Relaxed structures: Pd(111) on NaTaO3(010) (orthorhombic perovskite structure)

The metal film is strained to fit the substrate, and the learned potential PET-MAD placed it. DFT then relaxed the substrate's upper half and the film's two nearest planes, with the rest of the film rigid.

The substrate's slab alone (24 Na, 72 O and 24 Ta atoms), relaxed in r2SCAN+rVV10:
120
Lattice="5.4348 0 0 0 16.5114 0 0 0 35.5533" pbc="T T F"
Na 3.951 3.98 5.5
Na 3.951 9.484 5.5
Na 3.951 14.988 5.5
O 0.294 2.871 5.948
O 2.192 5.152 5.887
O 0.294 8.375 5.948
O 2.192 10.656 5.887
O 0.294 13.879 5.948
O 2.192 16.16 5.887
Na 3.817 1.205 6.636
Na 3.817 6.709 6.636
Na 3.817 12.213 6.636
Ta 1.242 4.029 6.962
Ta 1.242 9.533 6.962
Ta 1.242 15.036 6.962
O 2.85 2.97 7.484
O 5.234 5.275 7.498
O 2.85 8.474 7.484
O 5.234 10.779 7.498
O 2.85 13.977 7.484
O 5.234 16.283 7.498
O 1.143 3.884 9.1
O 1.143 9.388 9.1
O 1.143 14.891 9.1
O 1.625 1.133 9.268
O 1.625 6.637 9.268
O 1.625 12.141 9.268
Ta 0.058 0.085 9.435
Ta 0.058 5.589 9.435
Ta 0.058 11.093 9.435
Ta 2.795 2.81 9.454
Ta 2.795 8.314 9.454
Ta 2.795 13.818 9.454
O 4.304 1.579 9.598
O 4.304 7.083 9.598
O 4.304 12.587 9.598
O 3.91 4.309 9.819
O 3.91 9.813 9.819
O 3.91 15.317 9.819
Na 2.743 0.162 11.366
O 2.32 2.685 11.369
Na 5.417 2.945 11.358
O 0.402 5.394 11.372
Na 2.743 5.666 11.366
O 2.32 8.188 11.369
Na 5.417 8.449 11.358
O 0.402 10.897 11.372
Na 2.743 11.17 11.366
O 2.32 13.692 11.369
Na 5.417 13.952 11.358
O 0.402 16.401 11.372
O 4.294 1.59 13.015
O 3.858 4.342 13.015
O 4.294 7.094 13.015
O 3.858 9.846 13.015
O 4.294 12.598 13.015
O 3.858 15.35 13.015
Ta 0 0 13.305
Ta 2.717 2.752 13.305
Ta 0 5.504 13.305
Ta 2.717 8.256 13.305
Ta 0 11.008 13.305
Ta 2.717 13.759 13.305
O 1.579 1.157 13.612
O 1.136 3.908 13.572
O 1.581 6.666 13.62
O 1.137 9.414 13.579
O 1.579 12.167 13.617
O 1.139 14.914 13.582
O 5.025 0.07 15.233
Na 0.013 2.598 15.238
O 3.107 2.866 15.235
O 5.04 5.562 15.236
O 3.119 8.379 15.24
Na 0.024 13.598 15.228
O 3.123 13.871 15.234
Na 2.699 5.312 15.263
Na 0.026 8.111 15.254
Na 2.702 10.826 15.258
O 5.051 11.068 15.252
Na 2.694 16.336 15.254
O 1.188 3.956 16.775
O 1.224 9.47 16.808
O 1.164 14.957 16.77
O 1.564 1.173 17.017
O 1.585 12.198 17.026
O 1.587 6.682 17.057
Ta 2.75 2.673 17.175
Ta 0.061 5.45 17.159
Ta 2.768 8.184 17.176
Ta 0.08 10.978 17.176
Ta 2.766 13.713 17.162
Ta 0.053 16.457 17.152
O 4.321 1.624 17.333
O 4.346 7.12 17.315
O 4.311 12.611 17.368
O 3.851 4.371 17.508
O 3.815 15.404 17.473
O 3.917 9.851 17.551
O 2.488 2.989 19.107
O 0.132 5.247 19.122
O 2.61 8.441 19.139
O 0.242 10.752 19.147
O 2.445 14.035 19.089
O 0.057 16.293 19.118
Ta 3.958 4.204 19.647
Ta 4.157 9.568 19.661
Ta 3.817 15.368 19.657
Na 1.337 6.86 19.924
Na 1.841 12.127 19.898
Na 1.069 1.512 19.979
O 2.762 0.032 20.529
O 5.128 8.381 20.63
O 4.886 3.067 20.718
O 3.006 5.353 20.672
O 3.249 10.642 20.803
O 4.58 14.331 20.913
Na 1.147 15.097 20.959
Na 1.256 4.167 21.111
Na 1.457 9.484 21.165

The substrate's slab alone (24 Na, 72 O and 24 Ta atoms), relaxed in r2SCAN+rVV10:
120
Lattice="5.4348 0 0 0 16.5114 0 0 0 35.5533" pbc="T T F"
Na 3.951 3.98 5.5
Na 3.951 9.484 5.5
Na 3.951 14.988 5.5
O 0.294 2.871 5.948
O 2.192 5.152 5.887
O 0.294 8.375 5.948
O 2.192 10.656 5.887
O 0.294 13.879 5.948
O 2.192 16.16 5.887
Na 3.817 1.205 6.636
Na 3.817 6.709 6.636
Na 3.817 12.213 6.636
Ta 1.242 4.029 6.962
Ta 1.242 9.533 6.962
Ta 1.242 15.036 6.962
O 2.85 2.97 7.484
O 5.234 5.275 7.498
O 2.85 8.474 7.484
O 5.234 10.779 7.498
O 2.85 13.977 7.484
O 5.234 16.283 7.498
O 1.143 3.884 9.1
O 1.143 9.388 9.1
O 1.143 14.891 9.1
O 1.625 1.133 9.268
O 1.625 6.637 9.268
O 1.625 12.141 9.268
Ta 0.058 0.085 9.435
Ta 0.058 5.589 9.435
Ta 0.058 11.093 9.435
Ta 2.795 2.81 9.454
Ta 2.795 8.314 9.454
Ta 2.795 13.818 9.454
O 4.304 1.579 9.598
O 4.304 7.083 9.598
O 4.304 12.587 9.598
O 3.91 4.309 9.819
O 3.91 9.813 9.819
O 3.91 15.317 9.819
Na 2.743 0.162 11.366
O 2.32 2.685 11.369
Na 5.417 2.945 11.358
O 0.402 5.394 11.372
Na 2.743 5.666 11.366
O 2.32 8.188 11.369
Na 5.417 8.449 11.358
O 0.402 10.897 11.372
Na 2.743 11.17 11.366
O 2.32 13.692 11.369
Na 5.417 13.952 11.358
O 0.402 16.401 11.372
O 4.294 1.59 13.015
O 3.858 4.342 13.015
O 4.294 7.094 13.015
O 3.858 9.846 13.015
O 4.294 12.598 13.015
O 3.858 15.35 13.015
Ta 0 0 13.305
Ta 2.717 2.752 13.305
Ta 0 5.504 13.305
Ta 2.717 8.256 13.305
Ta 0 11.008 13.305
Ta 2.717 13.759 13.305
O 1.58 1.159 13.619
O 1.136 3.907 13.576
O 1.58 6.663 13.619
O 1.136 9.411 13.576
O 1.58 12.167 13.619
O 1.136 14.915 13.576
O 5.035 0.06 15.239
Na 0.026 2.593 15.24
O 3.117 2.874 15.237
O 5.035 5.564 15.239
Na 0.026 8.096 15.24
O 3.117 8.377 15.237
O 5.035 11.067 15.239
Na 0.026 13.6 15.24
O 3.117 13.881 15.237
Na 2.701 5.311 15.255
Na 2.701 10.815 15.255
Na 2.701 16.319 15.255
O 1.189 3.948 16.793
O 1.189 9.452 16.793
O 1.189 14.956 16.793
O 1.584 1.176 17.009
O 1.584 6.679 17.009
O 1.584 12.183 17.009
Ta 2.775 2.669 17.174
Ta 0.076 5.447 17.156
Ta 2.775 8.173 17.174
Ta 0.076 10.951 17.156
Ta 2.775 13.677 17.174
Ta 0.076 16.454 17.156
O 4.341 1.622 17.334
O 4.341 7.126 17.334
O 4.341 12.63 17.334
O 3.856 4.377 17.511
O 3.856 9.881 17.511
O 3.856 15.384 17.511
O 2.517 2.98 19.11
O 0.124 5.295 19.126
O 2.517 8.484 19.11
O 0.124 10.799 19.126
O 2.517 13.988 19.11
O 0.124 16.303 19.126
Ta 3.952 4.235 19.648
Ta 3.952 9.739 19.648
Ta 3.952 15.242 19.648
Na 1.088 1.558 19.97
Na 1.088 7.062 19.97
Na 1.088 12.566 19.97
O 4.904 3.117 20.726
O 3 5.391 20.659
O 4.904 8.62 20.726
O 3 10.895 20.659
O 4.904 14.124 20.726
O 3 16.398 20.659
Na 1.223 4.291 21.133
Na 1.223 9.794 21.133
Na 1.223 15.298 21.133

The strained film alone (56 Pd atoms), relaxed in r2SCAN+rVV10:
56
Lattice="5.4348 0 0 0 16.5114 0 0 0 35.5533" pbc="T T F"
Pd 0.677 0.787 23.294
Pd 3.394 0.787 23.294
Pd 2.23 3.146 23.294
Pd 4.947 3.146 23.294
Pd 1.065 5.505 23.294
Pd 3.782 5.505 23.294
Pd 2.618 7.863 23.294
Pd 5.335 7.863 23.294
Pd 1.453 10.222 23.294
Pd 4.171 10.222 23.294
Pd 0.289 12.581 23.294
Pd 3.006 12.581 23.294
Pd 1.841 14.94 23.294
Pd 4.559 14.94 23.294
Pd 1.962 1.591 25.585
Pd 4.679 1.591 25.585
Pd 0.797 3.95 25.585
Pd 3.514 3.95 25.585
Pd 2.35 6.308 25.585
Pd 5.067 6.308 25.585
Pd 1.185 8.667 25.585
Pd 3.903 8.667 25.585
Pd 0.021 11.026 25.585
Pd 2.738 11.026 25.585
Pd 1.573 13.385 25.585
Pd 4.291 13.385 25.585
Pd 0.409 15.744 25.585
Pd 3.126 15.744 25.585
Pd 1.717 0.045 27.849
Pd 4.434 0.045 27.849
Pd 0.552 2.404 27.849
Pd 3.269 2.404 27.849
Pd 2.105 4.763 27.849
Pd 4.822 4.763 27.849
Pd 0.94 7.122 27.849
Pd 3.658 7.122 27.849
Pd 2.493 9.48 27.849
Pd 5.21 9.48 27.849
Pd 1.328 11.839 27.849
Pd 4.046 11.839 27.849
Pd 0.164 14.198 27.849
Pd 2.881 14.198 27.849
Pd 0.423 0.832 30.096
Pd 3.14 0.832 30.096
Pd 1.975 3.19 30.096
Pd 4.693 3.19 30.096
Pd 0.811 5.549 30.096
Pd 3.528 5.549 30.096
Pd 2.364 7.908 30.096
Pd 5.081 7.908 30.096
Pd 1.199 10.267 30.096
Pd 3.916 10.267 30.096
Pd 0.034 12.625 30.096
Pd 2.752 12.625 30.096
Pd 1.587 14.984 30.096
Pd 4.305 14.984 30.096
